Relaxed surfaces of SeSTa8 (C2/m)

Miller indices refer to the conventional cell with roughly a = 17.0 Å, b = 3.3 Å, c = 14.1 Å, beta = 113.7°. A slab's termination, or an adsorbate's site, needn't be the most stable one. Unless it was free, the lattice is the bulk crystal's, which may come from another functional.

A (001) slab (2 S, 2 Se and 16 Ta atoms), relaxed in r2SCAN:
20
Lattice="3.3068 0 0 -1.6534 8.5544 0 0 0 26.3422" pbc="T T F"
Se 0 8.434 7.463
S 1.653 3.234 8.302
Ta 1.653 6.649 8.56
Ta 0 1.401 8.957
Ta 0 4.616 9.643
Ta 0 7.929 10.303
Ta 1.653 2.663 10.931
Ta 1.653 5.981 11.594
Ta 0 0.701 12.186
Ta 0 3.959 12.827
Ta 0 7.285 13.515
Ta 1.653 1.989 14.156
Ta 1.653 5.263 14.748
Ta 0 0.027 15.411
Ta 0 3.315 16.039
Ta 0 6.628 16.699
Ta 1.653 1.289 17.385
Ta 1.653 4.595 17.782
S 1.653 8.011 18.04
Se 0 2.81 18.879

A (51-2) slab (10 S, 10 Se and 80 Ta atoms), relaxed in r2SCAN:
100
Lattice="11.8963 0 0 -3.0833 12.9417 0 0 0 25.476" pbc="T T F"
S 6.227 10.755 7.196
Se -1.013 11.938 7.199
Se 5.317 0.957 7.825
Ta 3.988 9.747 7.829
Ta 8.657 10.431 7.761
S 9.853 1.966 7.89
Ta 6.574 8.388 7.886
Ta -0.626 9.272 7.866
Ta 4.392 6.747 8.141
Ta 9.185 7.419 8.072
Ta 1.803 8.044 8.052
Ta 1.416 11.222 8.073
Ta 7.044 5.436 8.191
Ta 4.842 3.59 8.271
Ta 9.638 4.399 8.263
Ta 2.359 4.668 8.313
Ta -0.129 6.044 8.255
Ta 7.47 2.491 8.392
Ta 2.757 1.581 8.5
Ta 0.221 2.816 8.511
Se 8.356 12.129 9.737
Ta 6.277 10.486 9.849
S 3.656 11.124 9.824
Ta -1.006 11.197 9.839
Ta 4.223 8.502 10.23
Ta 8.884 9.195 10.159
Ta -0.463 7.905 10.337
Ta 1.588 9.791 10.262
Ta 2.122 6.565 10.419
Ta 6.816 7.221 10.359
Ta 4.712 5.287 10.487
Ta 9.408 5.98 10.499
S 7.645 1.404 10.605
Ta 5.2 2.019 10.554
Ta 9.88 2.557 10.633
Ta 7.329 4.037 10.561
Ta 0.06 4.551 10.604
Ta 2.625 3.301 10.65
Se 3.113 0.441 10.854
Ta 0.574 1.289 10.865
Se 6.065 11.896 12.13
Ta 8.587 11.088 12.205
Ta 3.961 10.346 12.353
Ta 6.584 9.085 12.459
Ta -0.693 9.797 12.513
S 1.516 10.956 12.498
Ta 4.499 7.108 12.644
Ta 9.139 7.823 12.616
Ta 1.904 8.353 12.628
Ta 7.089 5.778 12.737
Ta -0.168 6.414 12.739
Ta 5.018 3.838 12.848
Ta 2.422 5.084 12.832
Ta 9.678 4.369 12.86
S 5.406 1.236 12.978
Ta 7.615 2.394 12.963
Ta 0.337 3.107 13.018
Ta 2.96 1.845 13.123
Se 0.856 0.296 13.346
Ta 10.231 1.104 13.271
Ta 6.348 10.903 14.611
Se 3.809 11.751 14.622
Ta 4.296 8.891 14.826
Ta 8.938 9.635 14.843
Ta 6.862 7.641 14.872
Ta -0.407 8.155 14.915
Ta 1.721 10.172 14.922
S -0.724 10.788 14.871
Ta 9.409 6.212 14.978
Ta 2.209 6.904 14.989
Ta 7.385 4.286 15.139
Ta 0.105 4.971 15.117
Ta 4.799 5.627 15.057
Ta 5.333 2.401 15.214
Ta 2.699 3.69 15.246
Ta 9.934 2.997 15.317
Ta 7.927 0.994 15.637
Ta 0.644 1.706 15.627
Se 10.462 0.063 15.74
S 3.265 1.067 15.652
Ta 6.7 9.376 16.965
Ta 4.164 10.611 16.976
Ta -0.549 9.7 17.084
Ta 7.05 6.147 17.221
Ta 4.562 7.524 17.164
Ta 9.179 7.793 17.213
Ta 2.08 8.602 17.205
Ta 2.53 5.445 17.335
Ta -0.122 6.755 17.285
Ta 5.506 0.969 17.403
Ta 5.118 4.148 17.424
Ta 9.633 4.773 17.404
Ta 2.933 2.445 17.647
Ta 7.547 2.92 17.61
Ta 0.347 3.804 17.59
S 8.964 10.225 17.586
Ta 10.161 1.761 17.715
Se 1.604 11.235 17.651
Se 7.935 0.254 18.277
S 0.695 1.437 18.28

A (51-1) slab (10 S, 10 Se and 80 Ta atoms), relaxed in r2SCAN:
100
Lattice="11.8963 0 0 -5.3813 13.0348 0 0 0 27.4878" pbc="T T F"
Se -3.35 11.905 7.07
S 3.904 11.138 7.438
Ta 6.32 10.896 8.043
Ta -1.015 11.367 8.06
Ta 1.712 10.167 8.246
Ta -3.011 9.619 8.395
Ta 4.297 8.935 8.563
Ta -0.497 8.516 8.774
Ta 6.849 7.937 8.954
Ta 2.131 7.346 9.138
Ta 4.765 6.06 9.447
Ta -2.436 6.601 9.381
Se 11.43 0.08 9.572
Ta 7.354 5.009 9.745
Ta 0.1 5.337 9.702
S 7.587 2.565 9.811
Se 3.064 1.626 9.918
Ta 2.604 4.289 9.871
Ta -3.308 12.008 9.873
S 1.38 11.959 9.908
Ta 4.003 11.408 10.064
Ta 5.205 3.186 10.22
Ta 9.853 3.539 10.227
Ta 0.53 2.366 10.447
Ta 6.596 10.139 10.619
Ta -0.711 10.72 10.565
Ta 1.932 9.482 10.834
Ta -2.755 8.863 11.072
Ta 4.519 8.254 11.208
Ta -0.165 7.598 11.394
Ta 7.114 7.034 11.606
Ta 2.433 6.376 11.721
Se 9.123 0.217 12.022
Ta 5.044 5.144 12.041
Ta -2.219 5.638 11.971
Ta 6.271 12.421 12.202
Ta 0.356 4.44 12.259
Ta 7.608 3.693 12.396
Ta 2.942 3.183 12.451
Ta 1.651 11.737 12.532
S -0.817 12.363 12.483
S 5.369 2.583 12.609
Ta 10.21 2.508 12.842
Ta -3.003 11.2 12.756
Ta 4.277 10.517 12.88
Se 0.853 1.66 12.953
Ta -0.406 9.816 13.173
Ta 6.838 9.291 13.287
Ta 2.193 8.59 13.452
Ta -2.461 7.897 13.681
Ta 4.786 7.306 13.807
Ta 0.132 6.612 14.036
Ta 7.384 5.911 14.201
Ta 2.731 5.387 14.314
Se 6.854 0.508 14.534
Ta 9.945 4.685 14.608
Ta 4.012 12.694 14.646
Ta 5.328 4.002 14.732
S -3.044 12.62 14.879
S 3.143 2.84 15.005
Ta 0.674 3.466 14.956
Ta -0.616 12.019 15.037
Ta 6.613 11.51 15.092
Ta 1.969 10.762 15.229
Ta 7.951 2.781 15.286
Ta -2.719 10.059 15.446
Se 10.48 1.951 15.466
Ta 4.545 9.565 15.517
Ta -0.108 8.826 15.766
Ta 7.108 8.168 15.882
Ta 2.49 7.604 16.094
Ta -2.194 6.949 16.28
Ta 5.08 6.34 16.416
Ta 0.393 5.72 16.654
Ta 3.037 4.482 16.923
Ta 7.626 5.063 16.868
Ta 1.795 12.837 17.041
Ta 4.369 11.663 17.26
Ta -2.88 12.016 17.268
Ta 10.219 3.794 17.423
Se 4.643 0.541 17.57
S 0.946 3.243 17.58
Ta 5.633 3.195 17.614
Ta -0.279 10.914 17.616
Ta 6.867 10.193 17.743
S 6.635 12.638 17.677
Ta 2.225 9.866 17.786
Se 8.173 2.088 17.916
Ta -2.439 9.143 18.041
Ta 4.761 8.602 18.107
Ta 0.195 7.857 18.349
Ta 7.373 7.266 18.534
Ta 2.822 6.686 18.714
Ta -1.972 6.267 18.925
Ta 5.337 5.583 19.093
Ta 0.614 5.036 19.242
Ta 3.34 3.836 19.428
Ta 7.902 4.306 19.445
S -1.578 4.065 20.05
Se 5.675 3.297 20.418

A (100) slab (4 S, 4 Se and 32 Ta atoms), relaxed in r2SCAN:
40
Lattice="3.3068 0 0 0 14.1921 0 0 0 29.9879" pbc="T T F"
S 0 2.175 7.487
Ta 1.653 10.54 8.091
Ta 0 8.473 8.445
Ta 1.653 6.27 8.785
Ta 0 4.071 9.053
Ta 1.653 1.628 9.224
Se 0 13.805 9.772
Ta 0 11.163 10.155
Ta 1.653 8.817 10.662
Ta 0 6.522 11.049
Ta 1.653 4.212 11.34
Ta 0 1.907 11.617
Ta 1.653 13.82 11.88
Se 1.653 11.163 12.279
Ta 0 9.176 12.923
Ta 1.653 6.781 13.333
Ta 0 4.518 13.684
Ta 1.653 2.194 13.936
Ta 0 14.083 14.271
S 1.653 8.925 14.818
S 1.653 12.39 15.169
Ta 0 7.231 15.716
Ta 1.653 4.928 16.052
Ta 0 2.604 16.304
Ta 1.653 0.341 16.655
Ta 0 12.139 17.065
Se 1.653 10.151 17.709
Ta 1.653 7.494 18.108
Ta 0 5.216 18.371
Ta 1.653 2.91 18.648
Ta 0 0.6 18.939
Ta 1.653 12.498 19.326
Ta 0 10.152 19.833
Se 0 7.509 20.216
Ta 1.653 5.494 20.763
Ta 0 3.052 20.935
Ta 1.653 0.853 21.203
Ta 0 12.842 21.543
Ta 1.653 10.774 21.897
S 0 4.948 22.501

A (51-3) slab (10 S, 10 Se and 80 Ta atoms), relaxed in r2SCAN with the first 26 atoms held:
100
Lattice="11.8963 0 0 -0.7853 13.2807 0 0 0 25.1544" pbc="T T F"
S 3.859 10.07 10.694
Ta 10.952 10.138 10.665
Se 8.458 11.032 10.762
Se -0.024 12.244 12.078
S 4.575 13.206 12.147
Ta 2.906 0.556 12.221
Ta 9.378 13.138 12.175
Ta 7.568 1.137 12.263
Ta 0.313 1.819 12.308
Ta 4.993 2.521 12.397
Ta 9.67 3.073 12.446
Ta 2.413 3.744 12.487
Ta 7.082 4.399 12.553
Ta -0.161 5.049 12.602
Ta 4.508 5.703 12.668
Ta 9.147 6.375 12.708
Ta 1.928 6.926 12.758
Ta 6.609 7.628 12.846
Ta 11.25 8.311 12.892
Ta 4.016 8.892 12.933
S 1.561 9.523 13.008
Ta 8.654 9.59 12.979
Se 6.16 10.485 13.076
Se 9.575 11.696 14.392
Ta 7.08 12.591 14.489
S 2.277 12.658 14.461
Se 5.307 0.627 6.967
S 9.834 1.394 7.109
Ta 2.801 1.262 7.683
Ta 7.481 1.852 7.715
Ta 0.181 2.263 7.807
Ta 4.896 3.106 7.789
Ta 9.609 3.737 7.861
Ta 2.37 4.149 7.933
Ta 7.059 4.838 7.972
S 6.228 10.275 7.974
Ta -0.176 5.441 8.1
Ta 4.431 6.178 8.129
Ta 9.169 6.787 8.173
Ta 1.824 7.446 8.208
Ta 6.607 7.825 8.178
Se 10.814 11.355 8.161
Ta 11.218 8.637 8.297
Ta 4.004 9.159 8.389
Ta 8.627 9.838 8.454
Ta 1.353 10.486 8.627
Se 2.293 12.767 9.647
Ta 0.548 0.341 9.787
S 7.627 0.447 9.772
Ta 5.185 1.112 9.831
Ta 9.859 1.627 9.895
Ta 2.612 2.384 10.054
Ta 7.31 3.061 10.104
Ta 0.04 3.6 10.173
Ta 4.728 4.331 10.246
Ta 9.4 4.962 10.319
Ta 2.135 5.586 10.309
Ta 6.836 6.216 10.413
Ta 11.453 6.883 10.456
Ta 4.263 7.479 10.504
Ta 8.911 8.16 10.569
Ta 1.661 8.808 10.645
Ta 6.324 9.482 10.561
Ta 5.26 0.64 14.51
Ta 9.906 1.288 14.586
Ta -0.188 13.247 14.593
Ta 2.659 1.969 14.65
Ta 7.365 2.565 14.698
Ta 0.086 3.232 14.742
Ta 4.787 3.862 14.845
Ta 9.418 4.486 14.835
Ta 2.194 5.117 14.908
Ta 6.881 5.848 14.982
Ta 11.508 6.387 15.05
Ta 4.31 7.063 15.101
Ta 8.958 7.821 15.26
Ta 1.736 8.336 15.324
S 11.191 9 15.382
Ta 6.373 9.106 15.367
Se 3.843 9.961 15.507
Ta 4.783 12.242 16.528
Ta 9.405 12.891 16.701
Ta 2.917 0.289 16.765
Ta 7.6 0.81 16.858
Ta 5.098 2.002 16.946
Ta 0.315 1.622 16.977
Ta 9.648 2.661 16.981
Ta 2.49 3.27 17.026
Se 7.219 11.374 16.994
Ta 7.098 4.007 17.055
Ta -0.138 4.61 17.183
Ta 4.551 5.299 17.221
S -0.092 12.453 17.181
Ta 9.208 5.711 17.294
Ta 6.74 7.184 17.348
Ta 2.026 6.342 17.365
Ta 11.337 7.596 17.439
Ta 4.12 8.186 17.472
S 8.984 8.054 18.046
Se 1.615 8.821 18.187
